Relaxed point defects in CuAgZnSnTe4 (I-4)

Each is one defect in a periodic cell, named by the atoms that it adds and removes. Nearby atoms may have rearranged, and its site needn't be the most stable one. Unless it was free, the lattice is the bulk crystal's, which may come from another functional.

One Te vacancy (Ag6Cu6Sn6Te23Zn6, charge -2), loosely relaxed in r2SCAN+rVV10:
47
Lattice="3.1149 -9.3447 -6.1536 3.1149 9.3447 -6.1536 9.3447 -3.1149 6.1536" pbc="T T T"
Cu 6.29 0.012 -12.219
Ag 6.339 -3.114 -9.313
Sn 9.025 0.442 -8.784
Te 10.826 -1.711 -7.902
Te 7.84 -4.653 -7.561
Te 4.607 -1.708 -7.616
Te 4.731 4.745 -7.431
Zn 12.268 -0.164 -6.37
Cu 9.389 -3.058 -6.257
Cu 3.191 3.176 -6.152
Zn 6.38 -6.331 -6.117
Cu 3.087 -3.17 -6.095
Zn 5.823 -0.34 -5.788
Te 10.191 1.204 -5.55
Te 4.715 -4.705 -4.778
Te 10.835 -4.602 -4.76
Te 7.87 -1.544 -4.753
Te 14.02 -1.537 -4.809
Te 7.8 4.673 -4.797
Te 7.826 -7.937 -4.67
Te 4.566 1.589 -4.668
Te 4.739 7.958 -4.622
Ag 2.798 -5.906 -3.282
Sn 12.123 2.672 -3.223
Ag 9.418 -6.319 -3.139
Sn 6.258 -3.116 -3.074
Sn 12.467 -3.081 -3.096
Ag 9.514 0.183 -3.095
Sn 6.322 3.09 -3.053
Ag 3.06 -0.124 -3.036
Te 7.953 -4.629 -1.471
Te 10.902 -7.812 -1.354
Te 11.001 -1.427 -1.412
Te 1.57 1.505 -1.356
Te 7.865 1.525 -1.351
Te 11.075 4.698 -1.393
Te 4.775 -1.499 -1.349
Zn 9.53 -3.102 0.049
Cu 6.317 0.002 0.048
Zn 9.406 3.266 -0.031
Zn 3.076 -2.962 0.095
Cu 6.549 -5.781 0.21
Te 7.839 -1.563 1.393
Te 10.955 1.564 1.382
Te 10.866 -4.831 1.484
Ag 6.397 -3.292 3.004
Sn 9.394 0.006 3.1

One Zn vacancy (Ag6Cu6Sn6Te24Zn5, charge -2), loosely relaxed in r2SCAN+rVV10:
47
Lattice="3.1149 -9.3447 -6.1536 3.1149 9.3447 -6.1536 9.3447 -3.1149 6.1536" pbc="T T T"
Cu 6.251 0.002 -12.276
Ag 6.117 -3.011 -9.139
Ag 6.322 3.026 -9.117
Te 10.884 -1.593 -7.569
Te 7.804 -4.572 -7.531
Te 4.645 4.616 -7.527
Te 4.72 -1.419 -7.38
Te 7.724 1.419 -7.387
Zn 6.224 -6.2 -6.156
Cu 3.206 -3.105 -6.207
Cu 9.267 3.065 -6.21
Cu 9.31 -3.028 -6.073
Zn 12.459 -0.03 -6.131
Cu 3.125 3.058 -6.085
Te 7.635 -1.512 -4.913
Te 4.788 1.512 -4.93
Te 7.857 -7.814 -4.796
Te 10.841 -4.64 -4.777
Te 10.84 1.586 -4.764
Te 4.612 -4.687 -4.7
Te 14.064 -1.595 -4.701
Te 7.827 4.637 -4.737
Te 4.652 7.815 -4.709
Ag 9.256 -0.104 -3.204
Ag 3.202 0.105 -3.191
Ag 9.345 -6.23 -3.078
Sn 6.319 -3.107 -3.129
Sn 6.089 3.11 -3.139
Sn 6.21 -9.242 -3.031
Sn 12.482 -3.204 -3.019
Te 4.7 -1.527 -1.454
Te 7.745 1.533 -1.487
Te 10.942 -7.746 -1.377
Te 7.756 -4.74 -1.368
Te 10.898 -1.488 -1.449
Te 1.562 1.497 -1.423
Te 10.939 4.718 -1.384
Cu 6.249 -0.01 -0.059
Zn 3.134 -3.104 0.007
Zn 9.384 -3.123 -0.018
Zn 9.309 3.1 -0.025
Te 10.991 -4.712 1.388
Te 7.754 -1.538 1.376
Te 10.957 1.56 1.41
Sn 9.364 -6.236 3.07
Ag 6.24 -3.116 3.07
Sn 9.35 0.003 3.073

One Sn vacancy (Ag6Cu6Sn5Te24Zn6, charge -4), relaxed in r2SCAN+rVV10:
47
Lattice="3.1149 -9.3447 -6.1536 3.1149 9.3447 -6.1536 9.3447 -3.1149 6.1536" pbc="T T T"
Ag 6.202 3.098 -9.163
Ag 6.36 -3.181 -9.137
Te 7.99 -4.826 -7.736
Te 4.684 -1.602 -7.573
Te 10.839 -1.624 -7.564
Te 7.821 1.602 -7.479
Te 4.639 4.645 -7.475
Zn 6.323 -6.032 -6.26
Cu 9.18 -3.168 -6.238
Zn 12.413 -0.022 -6.152
Cu 3.122 9.313 -6.155
Cu 3.187 2.998 -6.065
Zn 6.044 0.11 -6.02
Te 10.86 -4.65 -4.883
Te 7.841 -7.837 -4.837
Te 7.809 -1.548 -4.787
Te 10.835 1.591 -4.758
Te 4.67 7.783 -4.771
Te 4.599 -4.661 -4.722
Te 14.046 -1.606 -4.734
Te 4.839 1.8 -4.563
Te 7.652 4.46 -4.583
Ag 9.357 -6.219 -3.166
Ag 3.198 0.141 -3.191
Sn 6.217 -9.293 -3.091
Sn 12.396 -3.181 -3.078
Sn 6.216 -3.059 -3.088
Ag 9.251 6.103 -3.138
Ag 9.223 0.077 -2.996
Te 7.584 1.676 -1.556
Te 10.909 -7.752 -1.413
Te 7.764 -4.72 -1.441
Te 4.686 -1.462 -1.398
Te 10.931 -1.478 -1.422
Te 1.552 1.536 -1.363
Te 10.902 4.666 -1.375
Cu 6.38 0.011 -0.064
Zn 9.282 2.871 -0.105
Cu 12.462 -6.218 -0.01
Zn 9.339 -3.092 -0.037
Cu 6.174 -6.104 0.069
Zn 3.323 -3.203 0.101
Te 10.967 -4.645 1.397
Te 7.718 -1.596 1.442
Te 11.008 1.527 1.416
Sn 9.37 -6.237 3.084
Sn 9.377 -0.02 3.05

One Sn vacancy (Ag6Cu6Sn5Te24Zn6, charge -2, atomic moments summing to 1.4 μB), relaxed in r2SCAN+rVV10:
47
Lattice="3.1149 -9.3447 -6.1536 3.1149 9.3447 -6.1536 9.3447 -3.1149 6.1536" pbc="T T T"
Ag 6.338 -3.208 -9.155
Ag 6.224 3.111 -9.182
Te 8.028 -4.798 -7.692
Te 4.681 -1.632 -7.564
Te 10.85 -1.622 -7.56
Te 7.806 1.579 -7.505
Te 4.624 4.628 -7.505
Zn 6.332 -6.085 -6.258
Cu 9.218 -3.144 -6.194
Zn 12.434 -0.029 -6.157
Cu 3.118 -3.111 -6.147
Zn 6.062 0.082 -6.052
Cu 3.168 3.005 -6.059
Cu 9.297 3.186 -6.112
Zn 6.356 6.144 -6.08
Te 7.833 -7.829 -4.807
Te 10.856 -4.632 -4.827
Te 7.808 -1.541 -4.764
Te 10.845 1.588 -4.757
Te 4.65 7.773 -4.765
Te 4.622 -4.673 -4.748
Te 14.068 -1.6 -4.741
Te 4.886 1.83 -4.605
Te 7.669 4.457 -4.643
Ag 3.242 0.159 -3.177
Sn 6.216 -9.316 -3.087
Ag 9.359 -6.229 -3.139
Sn 6.221 -3.093 -3.086
Sn 12.429 -3.15 -3.07
Ag 9.238 6.112 -3.146
Ag 9.237 0.1 -3.002
Te 7.562 1.699 -1.527
Te 10.911 -7.749 -1.398
Te 7.758 -4.74 -1.42
Te 4.693 -1.49 -1.397
Te 10.906 -1.471 -1.405
Te 1.562 1.527 -1.385
Te 10.899 4.692 -1.391
Cu 6.332 0.031 -0.065
Zn 9.27 2.961 -0.091
Zn 9.332 -3.107 -0.026
Cu 0.017 -0.028 -0.011
Te 10.98 -4.648 1.408
Te 7.688 -1.576 1.411
Te 10.974 1.515 1.404
Sn 9.366 -6.225 3.081
Sn 9.349 -0.022 3.067

One Sn vacancy (Ag6Cu6Sn5Te24Zn6, charge -3, atomic moments summing to 0.7 μB), relaxed in r2SCAN+rVV10:
47
Lattice="3.1149 -9.3447 -6.1536 3.1149 9.3447 -6.1536 9.3447 -3.1149 6.1536" pbc="T T T"
Ag 6.37 -3.212 -9.155
Sn 9.306 0.031 -9.225
Ag 6.222 3.115 -9.175
Te 8.028 -4.828 -7.687
Te 4.684 -1.625 -7.595
Te 10.848 -1.631 -7.57
Te 7.812 1.609 -7.473
Te 4.644 4.646 -7.485
Zn 6.342 -6.093 -6.239
Cu 3.119 -3.1 -6.162
Cu 9.202 -3.144 -6.203
Zn 12.418 -0.023 -6.163
Cu 3.133 9.301 -6.156
Zn 6.017 0.108 -6.057
Cu 3.166 3.015 -6.089
Te 7.835 -7.853 -4.796
Te 10.856 -4.632 -4.841
Te 7.787 -1.53 -4.791
Te 10.835 1.599 -4.766
Te 4.675 7.76 -4.776
Te 4.62 -4.664 -4.749
Te 14.068 -1.595 -4.747
Te 4.803 1.789 -4.586
Te 7.644 4.441 -4.57
Ag 3.207 0.124 -3.171
Ag 9.248 6.106 -3.159
Ag 9.357 -6.225 -3.146
Sn 6.219 -3.072 -3.089
Sn 12.42 -3.143 -3.084
Ag 9.22 0.098 -3.023
Te 7.564 1.682 -1.514
Te 10.914 -7.752 -1.409
Te 7.763 -4.725 -1.436
Te 4.69 -1.475 -1.4
Te 10.903 -1.464 -1.423
Te 1.556 1.525 -1.37
Te 10.905 4.684 -1.395
Zn 9.273 2.952 -0.092
Zn 9.336 -3.102 -0.035
Cu 6.355 0.016 -0.046
Cu 6.17 -6.097 0.07
Zn 3.339 -3.222 0.094
Te 10.975 -4.644 1.396
Te 7.717 -1.589 1.431
Te 10.994 1.529 1.398
Sn 9.375 -6.238 3.075
Sn 9.375 -0.021 3.054

One Sn vacancy (Ag6Cu6Sn5Te24Zn6, charge -1, atomic moments summing to 0.7 μB), relaxed in r2SCAN+rVV10:
47
Lattice="3.1149 -9.3447 -6.1536 3.1149 9.3447 -6.1536 9.3447 -3.1149 6.1536" pbc="T T T"
Ag 6.239 3.122 -9.177
Ag 6.348 -3.214 -9.147
Te 8.049 -4.811 -7.677
Te 4.676 -1.644 -7.569
Te 10.847 -1.632 -7.552
Te 7.802 1.572 -7.501
Te 4.622 4.63 -7.512
Zn 6.341 -6.101 -6.245
Cu 9.22 -3.149 -6.182
Zn 12.435 -0.028 -6.167
Cu 3.115 -3.109 -6.146
Zn 6.042 0.085 -6.073
Cu 3.159 3.016 -6.074
Cu 9.291 3.188 -6.118
Te 7.837 -7.834 -4.789
Te 4.621 -4.673 -4.759
Te 10.852 -4.63 -4.806
Te 7.805 -1.528 -4.767
Te 10.834 1.588 -4.758
Te 4.648 7.752 -4.769
Te 14.084 -1.588 -4.744
Te 4.862 1.83 -4.608
Te 7.662 4.447 -4.638
Ag 3.245 0.153 -3.152
Sn 6.207 -9.33 -3.086
Ag 9.36 -6.23 -3.124
Sn 6.221 -3.096 -3.096
Sn 12.445 -3.133 -3.083
Ag 9.234 6.111 -3.14
Ag 9.238 0.106 -3.002
Te 7.552 1.706 -1.513
Te 10.913 -7.749 -1.398
Te 7.751 -4.743 -1.421
Te 4.704 -1.488 -1.399
Te 10.901 -1.466 -1.406
Te 1.564 1.526 -1.381
Te 10.907 4.699 -1.395
Cu 6.333 0.044 -0.058
Zn 9.272 2.99 -0.09
Zn 3.253 -3.208 0.045
Zn 9.326 -3.109 -0.036
Cu 0.022 -0.031 -0.009
Te 10.989 -4.636 1.4
Te 7.677 -1.584 1.407
Te 10.978 1.516 1.409
Sn 9.37 -6.22 3.063
Sn 9.343 -0.028 3.064

One interstitial Te atom (Ag6Cu6Sn6Te25Zn6, charge -2), loosely relaxed in r2SCAN+rVV10:
49
Lattice="3.1149 -9.3447 -6.1536 3.1149 9.3447 -6.1536 9.3447 -3.1149 6.1536" pbc="T T T"
Sn 9.317 -0.026 -9.258
Ag 6.107 -3.343 -8.969
Te 4.913 4.636 -7.932
Te 7.918 -4.772 -7.505
Te 4.583 -1.567 -7.523
Te 7.768 1.56 -7.542
Te 10.755 -1.589 -7.438
Cu 3.441 3.157 -6.508
Cu 9.297 3.11 -6.173
Zn 6.421 -6.461 -6.109
Zn 6.187 -0.029 -6.102
Cu 9.305 -3.185 -6.045
Zn 12.347 -0.02 -6.014
Cu 3.177 9.22 -6.035
Te 4.75 -4.675 -4.932
Te 8.001 -8.022 -4.762
Te 10.985 -4.681 -4.778
Te 14.04 -1.649 -4.787
Te 4.612 1.654 -4.82
Te 7.776 4.676 -4.819
Te 7.812 -1.597 -4.687
Te 10.712 1.577 -4.657
Te 4.561 7.641 -4.605
Ag 3.351 -6.374 -3.339
Ag 2.771 0.335 -3.295
Ag 9.469 -6.309 -3.233
Sn 6.093 -3.112 -3.091
Sn 6.355 3.001 -3.082
Sn 12.393 -3.034 -3.03
Ag 9.097 6.325 -3.034
Ag 9.282 -0.03 -2.941
Sn 13.262 -8.348 -2.279
Te 7.661 -4.916 -1.665
Te 4.35 -1.448 -1.699
Te 11.001 4.99 -1.615
Te 10.666 -7.73 -1.238
Te 10.889 -1.519 -1.24
Te 1.501 1.51 -1.217
Te 7.827 1.534 -1.181
Cu 6.034 -0.209 -0.309
Zn 9.113 -3.328 -0.162
Zn 9.59 3.343 -0.152
Zn 3.042 -3.095 -0.075
Cu 12.373 -6.257 0.004
Te 11.594 2.018 0.819
Te 7.339 -1.901 1.067
Te 10.855 -4.642 1.312
Te 9.44 0.016 1.31
Sn 9.326 -6.191 3.018

One interstitial Te atom (Ag6Cu6Sn6Te25Zn6, charge -1, atomic moments summing to 0.7 μB), loosely relaxed in r2SCAN+rVV10:
49
Lattice="3.1149 -9.3447 -6.1536 3.1149 9.3447 -6.1536 9.3447 -3.1149 6.1536" pbc="T T T"
Cu 6.267 -0.117 -12.191
Sn 9.32 -0.031 -9.257
Ag 6.095 -3.357 -8.985
Te 4.881 4.638 -7.907
Te 7.899 -4.754 -7.483
Te 4.579 -1.572 -7.526
Te 7.777 1.565 -7.543
Te 10.758 -1.604 -7.445
Cu 3.428 3.135 -6.497
Cu 9.306 3.116 -6.177
Zn 6.414 -6.471 -6.111
Zn 6.192 -0.029 -6.13
Cu 9.313 -3.178 -6.043
Zn 12.336 -0.023 -6.035
Te 4.734 -4.676 -4.917
Te 10.977 -4.695 -4.786
Te 14.043 -1.627 -4.789
Te 4.601 1.634 -4.815
Te 7.782 4.677 -4.819
Te 8.002 -7.999 -4.725
Te 7.813 -1.591 -4.697
Te 10.721 1.579 -4.672
Te 4.547 7.648 -4.607
Ag 3.335 -6.361 -3.31
Ag 9.494 -6.305 -3.195
Ag 2.83 0.276 -3.244
Sn 6.115 -3.119 -3.102
Sn 12.407 -3.049 -3.053
Sn 6.301 3.048 -3.107
Ag 9.285 -0.023 -2.964
Ag 9.112 6.311 -3.028
Sn 13.287 -8.381 -2.282
Te 4.399 -1.462 -1.652
Te 7.674 -4.903 -1.648
Te 10.982 4.97 -1.599
Te 10.894 -1.51 -1.278
Te 7.77 1.535 -1.267
Te 10.708 -7.749 -1.237
Te 1.511 1.486 -1.216
Cu 6.045 -0.175 -0.261
Zn 9.126 -3.286 -0.182
Zn 9.529 3.295 -0.195
Zn 3.035 -3.097 -0.065
Cu 12.373 -6.247 0.012
Te 11.591 2.02 0.801
Te 7.357 -1.879 1.107
Te 10.858 -4.615 1.305
Te 9.444 0.031 1.317
Sn 9.326 -6.176 2.995

One interstitial Sn atom (Ag6Cu6Sn7Te24Zn6, charge +1, atomic moments summing to 0.7 μB), relaxed in r2SCAN+rVV10:
49
Lattice="3.1149 -9.3447 -6.1536 3.1149 9.3447 -6.1536 9.3447 -3.1149 6.1536" pbc="T T T"
Cu 6.276 -0.085 -12.181
Ag 6.17 -3.18 -9.213
Sn 9.34 -0.072 -9.178
Te 7.824 -4.637 -7.563
Te 4.655 -1.634 -7.554
Te 7.818 1.587 -7.554
Te 4.734 4.648 -7.616
Te 10.918 -1.61 -7.51
Cu 3.22 3.106 -6.267
Zn 6.192 -6.132 -6.182
Cu 9.315 -3.096 -6.193
Zn 6.231 -0.016 -6.183
Zn 12.452 0.021 -6.102
Cu 9.314 3.084 -6.129
Te 7.742 -7.812 -4.769
Te 4.586 -4.626 -4.778
Te 10.893 -4.589 -4.822
Te 7.819 -1.605 -4.787
Te 14.086 -1.593 -4.774
Te 4.61 1.548 -4.82
Te 7.834 4.644 -4.764
Te 10.848 1.592 -4.743
Te 4.65 7.706 -4.678
Ag 9.442 -0.124 -3.176
Sn 6.168 3.124 -3.157
Ag 3.154 -6.27 -3.109
Sn 6.204 -3.109 -3.099
Sn 12.505 -3.112 -3.067
Ag 3.126 -0.003 -3.134
Ag 9.295 6.222 -3.075
Ag 9.216 -6.108 -3.023
Te 7.85 1.515 -1.597
Te 11.027 4.817 -1.468
Te 7.68 -4.699 -1.368
Te 4.688 -1.5 -1.433
Te 10.954 -1.527 -1.403
Te 10.898 -7.75 -1.341
Te 1.737 1.302 -1.166
Zn 9.515 3.17 -0.174
Zn 9.345 -3.134 -0.067
Cu 6.264 -0.006 -0.08
Cu 12.422 -6.197 -0.008
Zn 3.143 -3.108 -0.005
Te 11.074 1.525 1.253
Te 10.937 -4.656 1.369
Te 7.714 -1.649 1.354
Sn 7.71 1.57 1.577
Sn 9.389 -6.228 3.045
Sn 9.588 -0.215 3.194

Te in place of one Ag atom (Ag5Cu6Sn6Te25Zn6, charge +3), loosely relaxed in r2SCAN+rVV10:
48
Lattice="3.1149 -9.3447 -6.1536 3.1149 9.3447 -6.1536 9.3447 -3.1149 6.1536" pbc="T T T"
Ag 6.23 -3.149 -9.23
Te 7.822 -4.616 -7.555
Te 4.675 -1.625 -7.553
Te 10.882 -1.634 -7.554
Te 7.925 1.462 -7.388
Te 4.498 4.746 -7.445
Zn 6.3 -6.311 -6.24
Cu 9.356 -3.13 -6.156
Zn 6.127 -0.055 -6.03
Te 4.743 -4.519 -4.915
Te 13.982 -1.689 -4.879
Te 7.879 -7.789 -4.765
Te 10.864 -4.649 -4.792
Te 7.836 -1.616 -4.77
Te 10.846 1.524 -4.752
Te 7.843 4.629 -4.752
Te 4.595 1.597 -4.734
Te 4.605 7.794 -4.736
Sn 6.293 -9.377 -3.138
Te 3.126 -6.218 -3.114
Ag 9.351 -6.196 -3.096
Ag 3.113 0.004 -3.072
Ag 9.299 -0.017 -3.082
Sn 6.233 3.107 -3.065
Sn 12.383 -3.17 -3.002
Sn 6.264 -3.062 -2.98
Te 10.94 -7.72 -1.44
Te 7.794 -4.731 -1.378
Te 4.674 -1.47 -1.371
Te 10.889 -1.487 -1.396
Te 1.532 1.505 -1.409
Te 7.758 1.491 -1.4
Te 10.908 4.709 -1.372
Zn 9.309 -9.269 -0.119
Cu 6.285 -6.224 0.038
Cu 12.402 -6.189 -0.03
Zn 9.326 -3.086 0.018
Cu 0.042 -0.036 -0.032
Cu 6.238 0 0.012
Cu 12.417 -0.028 0.024
Zn 9.326 3.074 -0.012
Zn 3.184 -3.073 0.068
Te 10.963 -4.652 1.384
Te 7.726 -1.533 1.402
Te 10.954 1.545 1.395
Sn 9.28 -6.153 2.987
Ag 6.251 -3.127 3.056
Sn 9.354 -0.011 3.055

Te in place of one Ag atom (Ag5Cu6Sn6Te25Zn6, charge +1), loosely relaxed in r2SCAN+rVV10:
48
Lattice="3.1149 -9.3447 -6.1536 3.1149 9.3447 -6.1536 9.3447 -3.1149 6.1536" pbc="T T T"
Ag 6.242 -3.152 -9.229
Sn 9.344 0.013 -9.18
Te 10.873 -1.649 -7.576
Te 4.723 -1.541 -7.592
Te 7.802 1.634 -7.604
Te 7.82 -4.646 -7.541
Te 4.391 4.795 -7.185
Zn 6.341 -6.375 -6.198
Zn 6.322 0.03 -6.164
Cu 9.377 3.032 -6.18
Cu 3.192 9.224 -6.176
Cu 9.347 -3.134 -6.143
Te 4.789 -4.531 -4.971
Te 14.022 -1.687 -4.904
Te 10.873 -4.655 -4.769
Te 7.856 -1.6 -4.757
Te 10.831 1.525 -4.754
Te 7.903 4.572 -4.757
Te 7.891 -7.86 -4.717
Te 4.673 1.518 -4.72
Te 4.682 7.779 -4.707
Te 2.501 -5.58 -3.442
Ag 9.381 -6.222 -3.084
Ag 3.112 -0.028 -3.07
Ag 9.322 -0.012 -3.06
Sn 6.251 3.106 -3.068
Sn 6.28 -3.115 -3.039
Sn 12.431 -3.123 -3.05
Te 10.931 -7.724 -1.363
Te 7.783 -4.761 -1.382
Te 4.705 -1.522 -1.389
Te 10.896 -1.518 -1.38
Te 1.539 1.481 -1.396
Te 7.772 1.505 -1.375
Te 10.889 4.75 -1.429
Zn 9.28 -9.33 -0.073
Cu 12.495 -6.128 -0.093
Zn 9.349 -3.155 0.018
Cu 6.258 -0.034 0.007
Zn 9.371 3.119 -0.016
Zn 3.254 -3.099 0.122
Cu 12.365 -0.153 0.172
Te 10.985 -4.708 1.386
Te 7.757 -1.564 1.394
Te 10.908 1.512 1.456
Sn 9.339 -6.248 3.047
Ag 6.213 -3.108 3.04
Sn 9.304 -0.023 3.114

Te in place of one Cu atom (Ag6Cu5Sn6Te25Zn6, charge +1), loosely relaxed in r2SCAN+rVV10:
48
Lattice="3.1149 -9.3447 -6.1536 3.1149 9.3447 -6.1536 9.3447 -3.1149 6.1536" pbc="T T T"
Ag 6.086 -3.193 -9.235
Te 7.898 -4.509 -7.608
Te 4.618 -1.598 -7.571
Te 10.962 -1.621 -7.608
Te 7.816 1.553 -7.55
Te 4.554 4.601 -7.499
Cu 9.425 -3.044 -6.17
Zn 6.211 -0.019 -6.169
Zn 6.423 -6.05 -6.098
Cu 3.118 -3.115 -6.146
Te 3.598 -8.698 -5.586
Te 7.853 -7.842 -4.79
Te 10.832 -4.682 -4.827
Te 4.649 -4.635 -4.78
Te 7.839 -1.585 -4.801
Te 4.587 1.54 -4.79
Te 10.745 1.546 -4.785
Te 7.85 4.568 -4.78
Te 4.833 7.499 -4.651
Te 13.694 -1.12 -4.388
Ag 3.147 -0.165 -3.185
Sn 6.262 -9.357 -3.079
Ag 9.354 -6.249 -3.118
Sn 12.338 -3.168 -3.062
Sn 6.274 -3.124 -3.11
Ag 9.296 -0.029 -3.063
Sn 12.355 3.036 -3.08
Sn 6.189 3.08 -3.112
Ag 9.361 6.074 -3.063
Ag 3.262 -6.055 -2.916
Te 1.88 1.786 -1.647
Te 10.932 -7.718 -1.392
Te 7.764 -4.765 -1.434
Te 4.7 -1.566 -1.427
Te 10.834 -1.554 -1.373
Te 7.671 1.446 -1.421
Te 10.935 4.63 -1.37
Zn 3.22 -3.289 -0.151
Zn 9.219 -9.244 -0.129
Zn 9.274 3.074 -0.13
Cu 6.229 -6.252 -0.046
Zn 9.3 -3.175 0.009
Cu 6.204 -0.084 0.007
Cu 12.375 -0.062 0.016
Te 10.858 1.507 1.336
Te 10.871 -4.788 1.395
Te 7.669 -1.634 1.397
Sn 9.221 0.011 2.999

Te in place of one Zn atom (Ag6Cu6Sn6Te25Zn5, charge +1, atomic moments summing to 0.7 μB), loosely relaxed in r2SCAN+rVV10:
48
Lattice="3.1149 -9.3447 -6.1536 3.1149 9.3447 -6.1536 9.3447 -3.1149 6.1536" pbc="T T T"
Ag 6.342 -3.052 -9.263
Te 10.953 -1.591 -7.654
Te 4.538 -1.76 -7.601
Te 7.793 1.538 -7.553
Te 4.687 4.666 -7.606
Te 7.822 -4.553 -7.511
Cu 9.581 -3.204 -6.281
Zn 6.258 -6.22 -6.166
Zn 12.456 -0.03 -6.162
Cu 9.303 2.993 -6.163
Te 5.807 -0.33 -5.428
Te 7.895 -7.798 -4.837
Te 4.642 -4.67 -4.769
Te 14.117 -1.564 -4.78
Te 10.862 1.533 -4.755
Te 7.837 4.627 -4.81
Te 4.692 7.848 -4.795
Te 10.911 -4.678 -4.717
Te 8.17 -1.89 -4.631
Te 4.167 1.995 -4.604
Sn 6.272 -9.269 -3.113
Ag 3.17 -6.254 -3.068
Ag 9.326 -6.234 -3.101
Sn 12.476 -3.033 -3.099
Sn 6.181 3.211 -3.085
Sn 6.285 -3.233 -3.034
Ag 3.092 -0.02 -3.038
Ag 9.373 -0.003 -3.037
Te 7.755 1.561 -1.474
Te 10.886 -7.781 -1.433
Te 4.762 -1.508 -1.445
Te 1.52 1.53 -1.371
Te 10.943 4.751 -1.438
Te 7.764 -4.831 -1.332
Te 10.922 -1.522 -1.349
Cu 6.285 0.018 -0.065
Cu 12.27 0.287 -0.148
Zn 9.332 3.171 -0.08
Cu 12.372 -6.324 0.007
Zn 9.325 -3.172 0.001
Zn 3.155 -3.086 -0.034
Cu 0.007 -0.012 -0.005
Te 7.77 -1.517 1.337
Te 10.961 -4.704 1.394
Te 10.89 1.698 1.438
Sn 9.335 -6.229 3.049
Ag 6.271 -3.135 2.971
Sn 9.355 -0.002 3.05

Ag in place of one Te atom (Ag7Cu6Sn6Te23Zn6, charge +1), relaxed in r2SCAN+rVV10:
48
Lattice="3.1149 -9.3447 -6.1536 3.1149 9.3447 -6.1536 9.3447 -3.1149 6.1536" pbc="T T T"
Ag 6.261 -3.108 -9.293
Sn 9.073 0.296 -9.014
Te 10.798 -1.549 -7.683
Te 7.816 -4.616 -7.575
Te 4.647 -1.647 -7.597
Te 4.695 4.606 -7.553
Ag 7.7 1.892 -7.193
Zn 6.329 -6.284 -6.165
Cu 9.371 -3.073 -6.215
Cu 3.162 -3.197 -6.14
Zn 6.115 -0.075 -6.118
Te 10.832 -4.641 -4.804
Te 7.847 -1.55 -4.815
Te 14.086 -1.636 -4.772
Te 10.884 1.469 -4.777
Te 4.611 1.602 -4.81
Te 7.766 4.574 -4.839
Te 7.79 -7.884 -4.69
Te 4.688 -4.727 -4.747
Te 4.686 7.877 -4.687
Ag 9.379 -6.283 -3.15
Ag 3.072 -6.222 -3.133
Sn 6.219 -3.086 -3.097
Sn 12.432 -3.138 -3.101
Ag 3.115 -0.002 -3.106
Ag 9.31 -0.01 -3.052
Ag 9.294 6.162 -3.109
Sn 6.222 3.07 -3.045
Te 7.834 -4.704 -1.481
Te 10.941 -7.761 -1.42
Te 4.693 -1.491 -1.401
Te 10.938 -1.514 -1.406
Te 1.56 1.503 -1.406
Te 7.739 1.474 -1.355
Te 10.934 4.703 -1.425
Zn 9.363 -9.435 -0.108
Zn 3.092 -3.051 -0.008
Zn 9.38 -3.125 0
Cu 0.04 -0.047 -0.008
Cu 6.219 -0.048 0.049
Cu 12.445 0.035 -0.024
Zn 9.334 3.121 -0.025
Cu 6.521 -6.01 0.212
Te 10.986 -4.739 1.364
Te 7.747 -1.589 1.404
Te 10.943 1.543 1.376
Sn 9.352 -6.255 3.035
Sn 9.362 -0.027 3.057

Ag in place of one Te atom (Ag7Cu6Sn6Te23Zn6, charge -1), relaxed in r2SCAN+rVV10:
48
Lattice="3.1149 -9.3447 -6.1536 3.1149 9.3447 -6.1536 9.3447 -3.1149 6.1536" pbc="T T T"
Ag 6.188 -3.056 -9.25
Ag 6.264 2.962 -9.234
Te 10.751 -1.444 -7.705
Te 7.82 -4.564 -7.585
Te 4.686 4.515 -7.581
Te 4.673 -1.566 -7.483
Ag 7.855 1.905 -7.203
Zn 6.369 -6.264 -6.176
Cu 9.356 -2.987 -6.218
Zn 6.174 0.337 -6.223
Zn 6.149 6.234 -6.183
Cu 3.121 9.267 -6.165
Cu 3.225 -3.219 -6.116
Te 7.961 -7.877 -4.888
Te 7.718 -1.473 -4.92
Te 10.782 -4.59 -4.807
Te 14.057 -1.648 -4.767
Te 10.886 1.464 -4.766
Te 7.745 4.646 -4.755
Te 4.71 -4.784 -4.691
Te 4.666 7.816 -4.743
Te 4.43 1.589 -4.641
Sn 5.989 -8.901 -3.077
Ag 9.402 -6.32 -3.148
Sn 12.446 -3.178 -3.071
Sn 6.318 -3.112 -3.118
Ag 9.319 -0.127 -3.138
Sn 12.444 3.039 -3.063
Sn 6.161 3.074 -3.07
Ag 9.26 6.255 -3.065
Ag 3.055 -0.118 -2.974
Te 7.806 1.483 -1.479
Te 10.974 -7.768 -1.404
Te 7.836 -4.801 -1.433
Te 4.739 -1.596 -1.383
Te 10.903 -1.554 -1.39
Te 1.528 1.509 -1.352
Te 10.889 4.709 -1.435
Zn 9.353 -9.431 -0.12
Cu 6.353 -0.091 -0.069
Zn 9.402 -3.217 0.023
Cu 12.4 0.028 0.008
Zn 9.265 3.148 -0.027
Cu 6.492 -5.972 0.331
Te 10.991 -4.815 1.421
Te 7.784 -1.62 1.388
Te 10.898 1.592 1.381
Sn 9.374 -0.041 3.057
